Relaxed structures: Fm-3m LiCl(100) on C2/m In2Ge2O7(111)

7 cells of LiCl(100) on 2 of In2Ge2O7(111), with [01-3] along [11-2]; the film is strained by −0.4% and −3.8% in the plane and +1.7% along its normal. The learned potential PET-MAD placed the film on the substrate, for up to three pairs of terminations. DFT then relaxed up to 6 Å on each side of the interface, with the rest of the substrate held and the rest of the film rigid, and the same atoms of each slab alone.

The interface (56 Cl, 24 Ge, 24 In, 56 Li and 84 O atoms), relaxed in r2SCAN+rVV10:
244
Lattice="-0.8448 7.8308 0 -11.0625 0 0 0 0 53.76" pbc="T T F"
O -9.705 6.524 7.413
O -4.174 6.524 7.413
O -8.716 2.324 7.801
O -3.185 2.324 7.801
O -6.337 3.969 7.819
O -0.805 3.969 7.819
In -9.826 0.605 8.091
In -4.294 0.605 8.091
Ge -10.773 5.273 8.212
Ge -5.242 5.273 8.212
O -6.247 1.124 8.321
O -0.715 1.124 8.321
Ge -7.191 2.559 8.62
Ge -1.66 2.559 8.62
O -6.26 6.564 8.809
O -0.728 6.564 8.809
In -8.225 6.531 9.134
In -2.694 6.531 9.134
O -9.504 4.795 9.316
O -3.972 4.795 9.316
O -8.568 0.267 9.774
O -3.037 0.267 9.774
O -7.385 2.885 10.375
O -1.853 2.885 10.375
In -9.107 3.972 11.181
In -3.576 3.972 11.181
O -7.878 5.804 11.162
O -2.347 5.804 11.162
Ge -9.123 0.561 11.391
Ge -3.591 0.561 11.391
O -10.082 2.022 11.409
O -4.551 2.022 11.409
O -10.963 7.083 11.83
O -5.432 7.083 11.83
O -10.962 4.364 12.188
O -5.431 4.364 12.188
Ge -6.492 5.769 12.232
Ge -0.961 5.769 12.232
In -6.389 2.414 12.408
In -0.858 2.414 12.408
O -7.767 0.667 12.472
O -2.236 0.667 12.472
O -7.938 3.837 12.963
O -2.407 3.837 12.963
O -6.917 6.249 13.865
O -1.385 6.249 13.865
O -6.244 1.588 14.356
O -0.712 1.588 14.356
In -8.466 7.672 14.42
In -2.935 7.672 14.42
Ge -8.442 4.266 14.587
Ge -2.911 4.266 14.587
O -9.461 5.695 14.664
O -3.929 5.695 14.664
O -9.452 2.944 15.056
O -3.921 2.944 15.056
O -9.444 0.193 15.448
O -3.912 0.193 15.448
Ge -10.462 1.623 15.524
Ge -4.931 1.623 15.524
In -11.283 6.047 15.691
In -5.752 6.047 15.691
O -7.129 4.3 15.755
O -1.598 4.3 15.755
O -7.301 7.47 16.247
O -1.77 7.47 16.247
O -10.966 2.052 17.148
O -5.434 2.052 17.148
O -11.137 5.222 17.64
O -5.606 5.222 17.64
In -6.984 3.475 17.703
In -1.453 3.475 17.703
Ge -6.96 0.068 17.871
Ge -1.429 0.068 17.871
O -7.978 1.498 17.947
O -2.447 1.498 17.947
O -8.815 6.578 18.339
O -3.283 6.578 18.339
O -8.806 3.827 18.731
O -3.275 3.827 18.731
Ge -9.825 5.257 18.807
Ge -4.293 5.257 18.807
O -5.647 0.103 19.038
O -0.116 0.103 19.038
In -9.801 1.85 18.974
In -4.269 1.85 18.974
O -11.35 3.273 19.53
O -5.819 3.273 19.53
O -10.328 5.686 20.431
O -4.797 5.686 20.431
O -9.66 1.006 20.932
O -1.831 5.207 20.945
O -4.195 0.931 20.987
In -6.37 7.053 21.02
In -0.821 7.112 20.98
Ge -0.87 3.742 21.123
Ge -6.267 3.689 21.178
O -7.333 5.088 21.194
O -1.987 2.411 21.304
O -7.314 2.382 21.624
O -8.215 7.429 21.997
Ge -8.319 1.068 22.053
Ge -2.827 1.124 22.054
In -3.586 5.513 22.136
O -2.661 7.513 22.088
O -4.866 3.689 22.241
In -9.189 5.457 22.184
O -10.658 3.737 22.332
O -10.843 6.758 22.882
O -5.406 6.454 22.967
O -2.52 4.328 23.468
O -8.884 1.392 23.686
O -3.236 1.442 23.744
O -8.786 4.572 24.006
In -4.377 3.138 24.241
In -10.278 3.007 24.316
Ge -11.158 7.503 24.434
O -0.281 1.145 24.484
Ge -5.834 6.838 24.64
O -5.817 0.504 24.684
O -6.357 3.017 24.737
O -1.577 6.549 25.031
Ge -1.996 4.795 25.085
In -2.103 0.429 25.239
Ge -7.569 4.171 25.206
In -7.595 1.105 25.451
O -4.328 6.793 25.502
O -0.544 3.977 25.583
O -6.795 5.68 25.661
O -9.964 7.434 25.681
O -3.475 4.217 25.835
O -8.603 2.96 26.039
Li -4.324 5.416 26.98
Cl -2.645 1.811 27.174
Li -11.339 3.834 27.505
Li -10.472 7.105 27.537
Cl -7.186 0.54 27.909
Li -8.454 2.823 28.081
Cl -5.967 3.732 28.099
Cl -1.631 5.905 28.076
Cl -10.574 1.517 28.16
Cl -9.315 5.066 28.191
Li -7.06 5.955 28.238
Li -4.985 1.49 28.395
Cl -4.955 7.075 28.513
Li -1.685 0.156 28.595
Li -10.531 1.556 30.703
Cl -8.297 2.665 30.734
Li -6.036 3.819 30.719
Cl -5.027 1.569 30.818
Cl -0.552 3.744 30.81
Li -9.416 4.924 30.756
Li -1.566 5.928 30.776
Cl -7.163 6.027 30.84
Cl -10.414 7.153 30.849
Cl -1.773 0.448 30.87
Cl -3.81 4.86 30.915
Li -4.882 7.045 30.9
Li -7.372 0.417 30.98
Li -2.76 2.728 31.067
Cl -7.3 0.42 33.431
Li -1.768 0.42 33.431
Cl -10.581 1.539 33.431
Li -5.05 1.539 33.431
Li -8.331 2.658 33.431
Cl -2.8 2.658 33.431
Cl -6.081 3.776 33.431
Li -0.55 3.776 33.431
Cl -9.363 4.895 33.431
Li -3.832 4.895 33.431
Li -7.113 6.014 33.431
Cl -1.582 6.014 33.431
Li -10.394 7.133 33.431
Cl -4.863 7.133 33.431
Li -7.3 0.42 36.014
Cl -1.768 0.42 36.014
Li -10.581 1.539 36.014
Cl -5.05 1.539 36.014
Cl -8.331 2.658 36.014
Li -2.8 2.658 36.014
Li -6.081 3.776 36.014
Cl -0.55 3.776 36.014
Li -9.363 4.895 36.014
Cl -3.832 4.895 36.014
Cl -7.113 6.014 36.014
Li -1.582 6.014 36.014
Cl -10.394 7.133 36.014
Li -4.863 7.133 36.014
Cl -7.3 0.42 38.598
Li -1.768 0.42 38.598
Cl -10.581 1.539 38.598
Li -5.05 1.539 38.598
Li -8.331 2.658 38.598
Cl -2.8 2.658 38.598
Cl -6.081 3.776 38.598
Li -0.55 3.776 38.598
Cl -9.363 4.895 38.598
Li -3.832 4.895 38.598
Li -7.113 6.014 38.598
Cl -1.582 6.014 38.598
Li -10.394 7.133 38.598
Cl -4.863 7.133 38.598
Li -7.3 0.42 41.182
Cl -1.768 0.42 41.182
Li -10.581 1.539 41.182
Cl -5.05 1.539 41.182
Cl -8.331 2.658 41.182
Li -2.8 2.658 41.182
Li -6.081 3.776 41.182
Cl -0.55 3.776 41.182
Li -9.363 4.895 41.182
Cl -3.832 4.895 41.182
Cl -7.113 6.014 41.182
Li -1.582 6.014 41.182
Cl -10.394 7.133 41.182
Li -4.863 7.133 41.182
Cl -7.3 0.419 43.735
Cl -10.581 1.538 43.735
Cl -2.8 2.657 43.735
Cl -6.082 3.775 43.735
Cl -9.363 4.894 43.735
Cl -1.582 6.013 43.735
Cl -4.863 7.132 43.735
Li -1.76 0.426 43.804
Li -5.042 1.545 43.804
Li -8.323 2.664 43.804
Li -0.542 3.783 43.804
Li -3.823 4.901 43.804
Li -7.105 6.02 43.804
Li -10.386 7.139 43.804
Li -7.296 0.425 46.186
Li -10.578 1.543 46.186
Li -2.797 2.662 46.186
Li -6.078 3.781 46.186
Li -9.36 4.899 46.186
Li -1.579 6.018 46.186
Li -4.86 7.137 46.186
Cl -1.766 0.421 46.37
Cl -5.048 1.539 46.37
Cl -8.329 2.658 46.37
Cl -0.548 3.777 46.37
Cl -3.829 4.895 46.37
Cl -7.111 6.014 46.37
Cl -10.392 7.133 46.37

The strained slab of Fm-3m LiCl(100) alone (56 Cl and 56 Li atoms), relaxed in r2SCAN+rVV10:
112
Lattice="-0.8448 7.8308 0 -11.0625 0 0 0 0 32" pbc="T T F"
Cl -7.304 0.417 6.933
Cl -10.581 1.538 6.935
Cl -2.798 2.661 6.937
Cl -6.086 3.775 6.932
Cl -9.366 4.893 6.934
Cl -1.579 6.018 6.935
Cl -4.863 7.133 6.931
Li -1.769 0.423 7.129
Li -5.052 1.543 7.128
Li -8.338 2.653 7.127
Li -0.551 3.778 7.132
Li -3.837 4.9 7.128
Li -7.121 6.013 7.126
Li -10.412 7.126 7.129
Li -7.303 0.42 9.483
Li -10.584 1.537 9.488
Li -2.806 2.663 9.49
Li -6.084 3.779 9.488
Li -9.366 4.896 9.488
Li -1.583 6.015 9.495
Li -4.866 7.137 9.49
Cl -1.772 0.421 9.574
Cl -5.052 1.539 9.572
Cl -8.332 2.656 9.571
Cl -0.553 3.777 9.573
Cl -3.835 4.897 9.572
Cl -7.115 6.013 9.571
Cl -10.397 7.13 9.574
Cl -7.302 0.42 12.13
Li -1.771 0.42 12.13
Cl -10.584 1.539 12.13
Li -5.053 1.539 12.13
Li -8.334 2.658 12.13
Cl -2.803 2.658 12.13
Cl -6.084 3.776 12.13
Li -0.553 3.776 12.13
Cl -9.366 4.895 12.13
Li -3.834 4.895 12.13
Li -7.116 6.014 12.13
Cl -1.584 6.014 12.13
Li -10.397 7.132 12.13
Cl -4.866 7.132 12.13
Li -7.302 0.42 14.714
Cl -1.771 0.42 14.714
Li -10.584 1.539 14.714
Cl -5.053 1.539 14.714
Cl -8.334 2.658 14.714
Li -2.803 2.658 14.714
Li -6.084 3.776 14.714
Cl -0.553 3.776 14.714
Li -9.366 4.895 14.714
Cl -3.834 4.895 14.714
Cl -7.116 6.014 14.714
Li -1.584 6.014 14.714
Cl -10.397 7.132 14.714
Li -4.866 7.132 14.714
Cl -7.302 0.42 17.297
Li -1.771 0.42 17.297
Cl -10.584 1.539 17.297
Li -5.053 1.539 17.297
Li -8.334 2.658 17.297
Cl -2.803 2.658 17.297
Cl -6.084 3.776 17.297
Li -0.553 3.776 17.297
Cl -9.366 4.895 17.297
Li -3.834 4.895 17.297
Li -7.116 6.014 17.297
Cl -1.584 6.014 17.297
Li -10.397 7.132 17.297
Cl -4.866 7.132 17.297
Li -7.302 0.42 19.881
Cl -1.771 0.42 19.881
Li -10.584 1.539 19.881
Cl -5.053 1.539 19.881
Cl -8.334 2.658 19.881
Li -2.803 2.658 19.881
Li -6.084 3.776 19.881
Cl -0.553 3.776 19.881
Li -9.366 4.895 19.881
Cl -3.834 4.895 19.881
Cl -7.116 6.014 19.881
Li -1.584 6.014 19.881
Cl -10.397 7.132 19.881
Li -4.866 7.132 19.881
Cl -7.303 0.419 22.434
Cl -10.584 1.538 22.434
Cl -2.803 2.657 22.434
Cl -6.085 3.775 22.434
Cl -9.366 4.894 22.434
Cl -1.585 6.013 22.434
Cl -4.866 7.131 22.434
Li -1.763 0.426 22.503
Li -5.044 1.545 22.503
Li -8.326 2.664 22.503
Li -0.545 3.782 22.503
Li -3.826 4.901 22.503
Li -7.107 6.02 22.503
Li -10.389 7.138 22.503
Li -7.299 0.425 24.885
Li -10.581 1.543 24.885
Li -2.8 2.662 24.885
Li -6.081 3.781 24.885
Li -9.362 4.899 24.885
Li -1.581 6.018 24.885
Li -4.863 7.137 24.885
Cl -1.769 0.42 25.069
Cl -5.051 1.539 25.069
Cl -8.332 2.658 25.069
Cl -0.551 3.776 25.069
Cl -3.832 4.895 25.069
Cl -7.114 6.014 25.069
Cl -10.395 7.132 25.069
